Relaxed surfaces of Cu2HgSnTe4 (Pnma)

Miller indices refer to the conventional cell with roughly a = 15.6 Å, b = 8.8 Å, c = 7.2 Å. A slab's termination, or an adsorbate's site, needn't be the most stable one. Unless it was free, the lattice is the bulk crystal's, which may come from another functional.

A (122) slab (32 Cu, 16 Hg, 16 Sn and 64 Te atoms), relaxed in r2SCAN+rVV10 with the first 52 atoms held:
128
Lattice="11.4125 0 0 4.5673 30.757 0 0 0 24.685" pbc="T T F"
Cu 5.172 5.858 9.982
Cu 13.148 21.239 9.97
Te 2.819 12.585 10.589
Te 10.784 27.861 10.599
Hg 2.298 9.825 10.726
Sn 10.303 25.105 10.689
Sn 6.815 2.024 10.764
Hg 3.408 17.507 10.764
Te 10.188 6.103 10.876
Te 6.761 21.483 10.872
Te 4.651 8.258 11.064
Te 12.637 23.637 11.06
Sn 1.109 4.635 11.247
Hg 8.004 12.234 11.172
Hg 9.114 19.916 11.21
Sn 4.597 27.717 11.172
Te 0.628 1.88 11.336
Te 8.594 17.155 11.347
Te 6.334 4.565 11.833
Cu 2.874 0.828 11.882
Cu 10.879 16.204 11.894
Te 14.3 20.036 11.88
Cu 9.677 8.502 11.966
Te 10.358 13.576 12.047
Cu 6.24 23.882 11.954
Te 6.93 28.955 12.043
Te 7.9 0.278 12.638
Te 4.482 15.655 12.642
Cu 8.58 5.352 12.719
Cu 5.172 20.728 12.731
Cu 3.971 13.026 12.802
Te 8.525 24.575 12.805
Cu 11.946 28.407 12.791
Te 11.923 9.289 12.852
Te 6.217 11.974 13.349
Te 14.231 27.456 13.338
Sn 5.736 9.218 13.438
Hg 10.253 1.62 13.513
Sn 6.815 16.894 13.513
Hg 13.711 24.695 13.475
Te 2.194 5.596 13.621
Te 10.188 20.974 13.625
Te 8.069 7.75 13.809
Te 4.651 23.128 13.813
Sn 11.442 11.83 13.921
Hg 8.004 27.104 13.921
Hg 4.547 4.029 13.959
Sn 12.522 19.506 13.996
Te 4.027 1.268 14.096
Te 12.041 16.75 14.086
Cu 1.673 7.996 14.703
Cu 9.677 23.372 14.715
Te 0.755 1.397 6.841
Te 12.768 25.339 7.207
Te 8.931 17.146 7.271
Te 5.036 10.585 7.499
Te 7.831 28.546 7.473
Te 10.768 13.332 7.608
Te 6.501 6.75 7.749
Sn 11.648 17.905 7.687
Te 2.634 9.245 7.791
Cu 5.719 29.859 7.811
Te 10.183 24.476 7.859
Te 3.252 21.705 7.975
Sn 4.214 13.327 8.146
Cu 8.806 14.807 8.126
Hg 2.814 2.288 8.319
Sn 5.913 20.561 8.252
Cu 4.058 7.28 8.368
Cu 11.934 22.695 8.47
Hg 6.596 26.488 8.522
Te 8.566 2.312 8.608
Te 5.167 17.805 8.596
Hg 12.937 27.598 8.803
Hg 8.301 5.08 8.976
Te 10.882 20.358 9.023
Cu 14.147 24.038 8.989
Cu 10.94 1.454 9.069
Te 2.862 5.042 9.078
Cu 6.225 8.948 9.12
Cu 7.31 16.569 9.171
Te 15.013 29.428 9.189
Sn 11.039 11.119 9.284
Te 6.756 14.056 9.408
Te 4.513 0.713 9.885
Cu 11.931 13.648 9.939
Te 12.436 16.245 9.914
Cu 8.421 28.856 9.942
Te 8.53 9.751 10.019
Te 4.912 25.054 10.067
Te 6.5 19.557 14.618
Cu 6.327 0.206 14.746
Te 9.727 4.103 14.666
Cu 2.991 15.755 14.743
Te 2.332 13.141 14.8
Te 10.389 28.366 14.771
Te 4.657 30.555 15.277
Sn 7.218 2.734 15.401
Te 7.812 15.183 15.496
Cu 15.515 28.042 15.514
Cu 12.033 4.905 15.565
Te 3.983 8.811 15.607
Cu 7.317 12.4 15.616
Hg 9.957 8.774 15.708
Cu 8.678 20.573 15.696
Te 11.943 24.253 15.662
Hg 9.888 17.013 15.882
Te 9.692 11.542 16.077
Te 6.246 26.806 16.089
Hg 4.817 18.123 16.163
Cu 10.891 21.916 16.215
Cu 2.787 6.574 16.317
Hg 4.031 11.566 16.366
Sn 5.499 24.049 16.433
Sn 2.631 0.526 16.539
Cu 14.019 29.804 16.559
Te 8.161 22.906 16.71
Te 12.642 20.134 16.826
Te 4.212 4.609 16.894
Te 11.756 7.104 16.936
Cu 5.694 14.752 16.874
Sn 11.177 26.705 16.998
Te 7.489 0.522 17.077
Te 1.809 3.269 17.186
Te 3.581 16.064 17.212
Te 13.894 27.465 17.414
Te 10.057 19.272 17.478
Te 6.09 12.457 17.844
